Relaxed point defects in YScN2 (R-3m)

Each is one defect in a periodic cell, named by the atoms that it adds and removes. Nearby atoms may have rearranged, and its site needn't be the most stable one. Unless it was free, the lattice is the bulk crystal's, which may come from another functional.

V in place of one Sc atom (N30Sc14VY15, charge +2), loosely relaxed in HSE06:
60
Lattice="-3.326 -7.6812 5.4293 -8.3151 0.9601 5.4293 -8.3151 -0.9601 -5.4293" pbc="T T T"
Sc -9.958 -1.91 -2.712
Sc -6.642 -1.901 -2.707
N -9.969 -3.834 -1.434
N -11.683 -0.965 -1.448
N -8.321 -0.959 -1.42
N -5.016 -0.952 -1.412
Y -4.974 -2.886 -0.054
Y -9.981 -5.776 -0.011
Y -11.641 -2.88 -0.003
Y -8.348 -2.894 -0.005
Y -9.942 -0.012 0.048
Y -0.027 -0.01 0.001
Y -14.932 -2.896 0.062
N -13.291 -7.686 1.426
N -9.98 -7.693 1.412
N -14.979 -4.788 1.411
N -11.64 -4.791 1.44
N -8.313 -4.795 1.443
N -5.016 -4.762 1.425
N -16.643 -1.927 1.419
N -13.327 -1.914 1.405
N -9.988 -1.947 1.428
N -3.362 -1.913 1.42
N -6.808 -1.822 1.585
Sc -14.976 -6.726 2.735
Sc -11.662 -6.724 2.711
Sc -8.331 -6.701 2.719
Sc -13.31 -3.852 2.719
Sc -6.597 -3.925 2.713
Sc -16.645 -3.826 2.714
Sc -10.016 -3.842 2.659
Sc -3.341 -3.828 2.706
Sc -11.579 -0.954 2.716
Sc -4.91 -0.963 2.716
V -8.001 -1.147 2.811
N -6.825 -0.175 3.841
N -8.265 -2.645 3.853
N -16.652 -5.789 3.995
N -13.313 -5.759 3.988
N -3.314 -5.787 3.983
N -9.968 -5.734 4.004
N -6.674 -5.718 4
N -14.967 -2.872 4.013
N -11.644 -2.862 4.003
N -4.97 -2.889 3.989
N -10.003 0.018 4.014
Y -6.665 -7.67 5.416
Y -9.998 -7.646 5.423
Y -14.964 -4.801 5.423
Y -11.643 -4.786 5.415
Y -4.985 -4.81 5.427
Y -9.982 -1.879 5.422
Y -16.593 -7.66 5.478
Y -8.315 -4.82 5.459
N -11.634 -6.685 6.847
N -8.325 -6.702 6.845
N -9.975 -3.835 6.842
N -14.97 -6.745 6.854
Sc -13.25 -5.823 8.147
Sc -10.004 -5.718 8.101

V in place of one Sc atom (N30Sc14VY15, charge +1, atomic moments summing to 0.9 μB), loosely relaxed in HSE06:
60
Lattice="-3.326 -7.6812 5.4293 -8.3151 0.9601 5.4293 -8.3151 -0.9601 -5.4293" pbc="T T T"
Sc -9.963 -1.908 -2.722
Sc -6.649 -1.922 -2.721
N -9.973 -3.834 -1.424
N -11.666 -0.964 -1.434
N -8.321 -0.965 -1.422
N -5.007 -0.956 -1.412
Y -13.299 -5.764 0.002
Y -9.983 -5.775 -0.011
Y -11.64 -2.881 0.007
Y -8.342 -2.9 -0.034
Y -4.967 -2.892 -0.044
Y -13.3 0.003 0.011
Y -9.953 -0.011 0.032
N -13.299 -7.68 1.43
N -9.975 -7.682 1.419
N -14.973 -4.795 1.427
N -11.647 -4.795 1.431
N -8.311 -4.796 1.434
N -5.011 -4.763 1.425
N -16.638 -1.915 1.419
N -13.31 -1.92 1.423
N -3.365 -1.908 1.425
N -9.945 -1.934 1.455
N -6.838 -1.809 1.572
Sc -14.969 -6.709 2.722
Sc -11.655 -6.714 2.707
Sc -8.332 -6.717 2.708
Sc -6.635 -3.918 2.736
Sc -16.646 -3.848 2.699
Sc -13.307 -3.841 2.703
Sc -9.967 -3.815 2.69
Sc -3.34 -3.831 2.705
V -8.099 -1.097 2.676
Sc -11.604 -0.951 2.716
Sc -4.929 -0.93 2.74
N -8.299 -2.784 3.93
N -6.716 -0.067 3.928
N -16.632 -5.768 4.001
N -13.304 -5.762 4.004
N -9.975 -5.756 4.012
N -3.323 -5.777 3.989
N -6.664 -5.731 3.997
N -14.964 -2.864 4.017
N -11.645 -2.862 4.016
N -4.977 -2.88 3.993
N -10.002 0.022 4.006
Y -6.659 -7.672 5.429
Y -9.987 -7.647 5.399
Y -14.966 -4.805 5.424
Y -11.644 -4.795 5.425
Y -8.317 -4.79 5.438
Y -9.97 -1.893 5.406
Y -6.644 -1.921 5.418
Y -8.328 0.944 5.407
N -8.324 -6.714 6.845
N -9.978 -3.824 6.843
N -14.964 -6.743 6.859
N -11.625 -6.727 6.869
Sc -10 -5.778 8.123
Sc -13.276 -5.818 8.154

V in place of one Sc atom (N30Sc14VY15, atomic moments summing to 1.8 μB), loosely relaxed in HSE06:
60
Lattice="-3.326 -7.6812 5.4293 -8.3151 0.9601 5.4293 -8.3151 -0.9601 -5.4293" pbc="T T T"
Sc -9.978 -1.912 -2.714
Sc -6.654 -1.925 -2.722
N -9.98 -3.845 -1.437
N -11.638 -0.957 -1.432
N -8.314 -0.961 -1.425
N -4.987 -0.956 -1.425
Y -13.299 -5.759 -0.001
Y -9.98 -5.76 -0.003
Y -11.643 -2.878 -0.004
Y -8.319 -2.868 0.016
Y -4.994 -2.873 -0.006
Y -13.305 -0.001 -0.002
Y -9.972 -0.012 0.02
Y -6.652 -0.004 0.004
Y -3.325 -0.006 0.001
N -13.307 -7.683 1.424
N -9.975 -7.673 1.432
N -14.967 -4.8 1.42
N -11.644 -4.802 1.424
N -8.32 -4.787 1.431
N -4.993 -4.793 1.423
N -16.632 -1.916 1.419
N -13.308 -1.921 1.427
N -9.999 -1.935 1.425
N -3.329 -1.923 1.418
N -6.696 -1.891 1.469
Sc -14.961 -6.721 2.722
Sc -11.639 -6.718 2.711
Sc -8.317 -6.72 2.714
Sc -16.633 -3.841 2.711
Sc -13.31 -3.838 2.702
Sc -9.974 -3.812 2.71
Sc -6.657 -3.833 2.716
Sc -3.324 -3.838 2.71
Sc -11.616 -0.969 2.702
V -8.313 -0.963 2.712
Sc -5.013 -0.947 2.72
N -16.627 -5.756 4.001
N -13.304 -5.759 4.004
N -9.979 -5.764 4.01
N -6.649 -5.763 4.003
N -3.323 -5.773 3.991
N -14.965 -2.876 3.998
N -11.644 -2.877 4.007
N -4.996 -2.876 3.99
N -8.321 -2.823 3.956
N -9.938 -0.024 3.96
N -6.631 0.013 3.996
Y -14.97 -4.798 5.424
Y -11.641 -4.799 5.422
Y -8.317 -4.797 5.431
Y -9.978 -1.915 5.419
Y -6.659 -1.906 5.405
Y -8.308 0.951 5.407
N -8.312 -6.719 6.846
N -9.978 -3.835 6.844
N -11.635 -6.771 6.894
N -14.962 -6.723 6.861
Sc -13.299 -5.771 8.136
Sc -9.984 -5.787 8.142

V in place of one Sc atom (N30Sc14VY15, charge -2, atomic moments summing to 1.9 μB), relaxed in HSE06:
60
Lattice="-3.326 -7.6812 5.4293 -8.3151 0.9601 5.4293 -8.3151 -0.9601 -5.4293" pbc="T T T"
Sc -9.981 -1.914 -2.716
Sc -6.65 -1.925 -2.719
N -9.977 -3.843 -1.438
N -11.632 -0.954 -1.432
N -8.318 -0.962 -1.423
N -4.999 -0.955 -1.433
Y -9.977 -5.76 -0.003
Y -11.638 -2.876 0.003
Y -8.314 -2.864 0.029
Y -4.99 -2.874 0.004
Y -13.307 -0.001 -0.009
Y -9.966 -0.005 0.027
Y -6.664 -0.007 0.026
Y -3.324 -0.003 -0.01
N -13.308 -7.682 1.431
N -9.981 -7.677 1.431
N -14.967 -4.804 1.427
N -11.651 -4.809 1.42
N -8.317 -4.791 1.428
N -4.984 -4.795 1.424
N -16.627 -1.916 1.416
N -13.314 -1.923 1.425
N -10.008 -1.936 1.422
N -6.619 -1.938 1.419
N -3.316 -1.922 1.427
Sc -14.96 -6.722 2.719
Sc -11.637 -6.719 2.713
Sc -8.325 -6.725 2.726
Sc -16.635 -3.839 2.711
Sc -13.313 -3.837 2.704
Sc -9.962 -3.813 2.713
Sc -6.661 -3.815 2.712
Sc -3.317 -3.833 2.696
Sc -11.616 -0.96 2.711
V -8.315 -0.959 2.712
Sc -5.015 -0.958 2.713
N -13.306 -5.754 3.997
N -9.982 -5.769 3.996
N -6.658 -5.764 3.999
N -3.324 -5.767 3.996
N -16.621 -5.75 4.002
N -14.964 -2.878 3.993
N -11.63 -2.874 3.991
N -8.319 -2.913 4.001
N -4.998 -2.876 3.993
N -10.012 0.021 4.005
N -6.623 0.019 4.001
Y -14.964 -4.796 5.43
Y -11.64 -4.803 5.432
Y -8.316 -4.796 5.422
Y -4.994 -4.804 5.423
Y -9.967 -1.91 5.398
Y -6.665 -1.913 5.396
Y -8.318 0.947 5.394
N -14.957 -6.723 6.861
N -11.638 -6.686 6.853
N -8.327 -6.726 6.863
N -9.974 -3.829 6.857
Sc -13.295 -5.783 8.142
Sc -9.995 -5.786 8.139

V in place of one Sc atom (N30Sc14VY15, charge -1, atomic moments summing to 2.5 μB), loosely relaxed in HSE06:
60
Lattice="-3.326 -7.6812 5.4293 -8.3151 0.9601 5.4293 -8.3151 -0.9601 -5.4293" pbc="T T T"
Sc -9.98 -1.914 -2.717
Sc -6.652 -1.923 -2.719
N -9.978 -3.843 -1.434
N -11.631 -0.956 -1.43
N -8.318 -0.962 -1.423
N -4.999 -0.952 -1.431
Y -9.98 -5.76 -0.003
Y -11.643 -2.875 0.003
Y -8.313 -2.858 0.033
Y -4.99 -2.873 0
Y -13.306 -0.005 -0.009
Y -9.961 -0.006 0.034
Y -6.668 -0.008 0.034
Y -3.327 -0.006 -0.005
N -13.31 -7.682 1.428
N -9.977 -7.675 1.429
N -14.969 -4.803 1.425
N -11.653 -4.808 1.417
N -8.318 -4.792 1.423
N -4.981 -4.793 1.417
N -16.629 -1.916 1.417
N -13.315 -1.922 1.425
N -10.009 -1.937 1.42
N -6.618 -1.941 1.42
N -3.317 -1.927 1.425
Sc -14.96 -6.722 2.721
Sc -11.634 -6.718 2.711
Sc -8.322 -6.723 2.723
Sc -16.638 -3.841 2.712
Sc -13.311 -3.837 2.704
Sc -9.96 -3.811 2.711
Sc -6.66 -3.818 2.711
Sc -3.319 -3.835 2.703
Sc -11.613 -0.957 2.709
V -8.315 -0.96 2.711
Sc -5.016 -0.959 2.714
N -16.619 -5.751 4.007
N -13.302 -5.756 3.998
N -9.98 -5.772 3.998
N -6.66 -5.765 4.009
N -3.325 -5.769 3.999
N -14.963 -2.877 3.993
N -11.63 -2.874 3.994
N -8.316 -2.916 3.998
N -4.997 -2.877 3.994
N -10.011 0.024 4.007
N -6.621 0.017 4.001
Y -14.962 -4.796 5.429
Y -11.636 -4.802 5.427
Y -8.321 -4.794 5.426
Y -4.992 -4.8 5.423
Y -9.962 -1.911 5.39
Y -6.67 -1.91 5.39
Y -8.314 0.941 5.391
N -14.961 -6.721 6.857
N -11.64 -6.681 6.854
N -8.326 -6.723 6.859
N -9.977 -3.826 6.856
Sc -13.298 -5.782 8.141
Sc -9.997 -5.787 8.141
